Relaxed surfaces of CuV3O9 (C2/c)

Miller indices refer to the conventional cell with roughly a = 13.9 Å, b = 6.9 Å, c = 9.9 Å, beta = 125.8°. A slab's termination, or an adsorbate's site, needn't be the most stable one. Unless it was free, the lattice is the bulk crystal's, which may come from another functional.

A (100) slab with H2O added as an adsorbate (4 Cu, 2 H, 37 O and 12 V atoms), relaxed in r2SCAN with the first 15 atoms held:
55
Lattice="6.9001 0 0 0 9.8263 0 0 0 25.7013" pbc="T T F"
O 4.494 1.214 5.995
O 2.695 5.89 6.244
Cu 2.574 7.618 6.862
O 3.65 8.952 6.937
O 3.205 3.464 7.181
V 4.743 0.701 7.465
V 2.414 4.789 7.52
O 6.097 9.348 7.618
O 0.67 4.304 7.759
O 1.012 7.286 7.802
O 5.765 2.104 8.146
O 3.463 0.895 8.749
V 6.78 8.152 8.693
V 6.827 3.216 8.887
O 3.142 5.494 9.004
O 5.507 7.099 9.31
O 1.19 2.337 9.673
O 0.644 8.957 9.92
O 6.039 4.158 9.998
V 2.772 1.66 10.147
V 4.034 6.494 10.126
O 3.127 7.824 10.524
O 3.713 2.919 10.65
O 2.556 0.565 11.388
O 4.338 5.599 11.499
Cu 1.676 8.633 11.535
Cu 5.126 3.793 11.658
O 0.883 6.819 11.652
O 5.99 2.025 11.81
O 0.234 9.49 12.526
O 6.586 4.595 12.65
V 6.188 0.914 13.032
V 0.597 5.924 13.031
O 2.56 8.303 13.234
O 4.115 3.474 13.276
O 4.614 0.272 13.549
O 2.107 5.341 13.791
O 6.594 6.941 14.123
V 3.364 9.211 14.368
O 6.89 1.666 14.45
V 3.327 4.291 14.483
O 2.342 0.524 15.136
O 4.423 5.199 15.355
O 4.156 8.12 15.458
O 2.811 3.036 15.635
V 1.269 1.998 15.661
O 0.534 3.793 15.67
V 5.899 7.533 15.662
O 6.704 8.833 16.067
Cu 5.953 4.588 16.312
H 4.325 2.705 16.633
O 6.271 6.354 16.84
O 0.785 1.574 17.105
H 5.776 2.194 17.096
O 5.17 2.956 17.064

A (100) slab with NH3 added as an adsorbate (4 Cu, 3 H, 1 N, 36 O and 12 V atoms), relaxed in r2SCAN with the first 15 atoms held:
56
Lattice="6.9001 0 0 0 9.8263 0 0 0 25.7013" pbc="T T F"
O 4.494 1.214 5.995
O 2.695 5.89 6.244
Cu 2.574 7.618 6.862
O 3.65 8.952 6.937
O 3.205 3.464 7.181
V 4.743 0.701 7.465
V 2.414 4.789 7.52
O 6.097 9.348 7.618
O 0.67 4.304 7.759
O 1.012 7.286 7.802
O 5.765 2.104 8.146
O 3.463 0.895 8.749
V 6.78 8.152 8.693
V 6.827 3.216 8.887
O 3.142 5.494 9.004
O 5.499 7.111 9.316
O 1.197 2.34 9.666
O 0.641 8.953 9.923
O 6.061 4.166 10.007
V 2.776 1.662 10.144
V 4.025 6.497 10.13
O 3.101 7.81 10.54
O 3.741 2.91 10.628
O 2.556 0.569 11.388
O 4.322 5.592 11.497
Cu 1.665 8.647 11.552
Cu 5.132 3.798 11.656
O 0.816 6.873 11.738
O 6.045 2.063 11.836
O 0.228 9.497 12.536
O 6.52 4.651 12.713
V 6.205 0.935 13.051
V 0.568 5.949 13.104
O 4.091 3.413 13.228
O 2.559 8.333 13.251
O 4.613 0.307 13.539
O 2.093 5.302 13.76
O 6.68 6.918 14.336
V 3.354 4.286 14.429
V 3.366 9.259 14.367
O 0.015 1.627 14.485
O 2.348 0.566 15.144
O 4.476 5.243 15.206
O 4.148 8.181 15.479
O 2.832 3.096 15.626
O 0.462 3.776 15.623
V 1.306 2.054 15.678
V 5.855 7.584 15.796
Cu 6.019 4.716 16.198
O 6.67 8.857 16.267
O 6.005 6.425 17.038
H 4.366 3.072 17.075
O 0.901 1.695 17.165
N 5.245 3.407 17.473
H 5.897 2.631 17.589
H 5.065 3.842 18.37

A (100) slab (4 Cu, 36 O and 12 V atoms), relaxed in r2SCAN with the first 15 atoms held:
52
Lattice="6.9001 0 0 0 9.8263 0 0 0 25.7013" pbc="T T F"
O 4.494 1.214 5.995
O 2.695 5.89 6.244
Cu 2.574 7.618 6.862
O 3.65 8.952 6.937
O 3.205 3.464 7.181
V 4.743 0.701 7.465
V 2.414 4.789 7.52
O 6.097 9.348 7.618
O 0.67 4.304 7.759
O 1.012 7.286 7.802
O 5.765 2.104 8.146
O 3.463 0.895 8.749
V 6.78 8.152 8.693
V 6.827 3.216 8.887
O 3.142 5.494 9.004
O 5.509 7.098 9.309
O 1.195 2.337 9.665
O 0.638 8.959 9.921
O 6.055 4.159 10.011
V 2.778 1.665 10.145
V 4.033 6.495 10.123
O 3.116 7.822 10.505
O 3.726 2.922 10.642
O 2.565 0.567 11.383
O 4.331 5.604 11.501
Cu 1.677 8.639 11.526
Cu 5.128 3.799 11.667
O 0.865 6.835 11.687
O 6.009 2.049 11.818
O 0.267 9.509 12.539
O 6.559 4.62 12.703
V 6.223 0.941 13.045
V 0.579 5.947 13.071
O 2.588 8.28 13.196
O 4.075 3.476 13.263
O 4.638 0.271 13.522
O 2.059 5.346 13.871
O 6.594 6.944 14.201
V 3.375 9.222 14.31
O 0.004 1.7 14.447
V 3.323 4.285 14.494
O 2.317 0.512 15.056
O 4.453 5.148 15.389
O 4.126 8.148 15.443
O 2.63 3.099 15.569
V 1.288 1.902 15.726
V 5.868 7.653 15.682
O 6.671 8.968 16.032
O 0.194 3.495 16.236
Cu 6.019 4.829 16.326
O 6.12 6.551 16.961
O 1.029 1.409 17.2
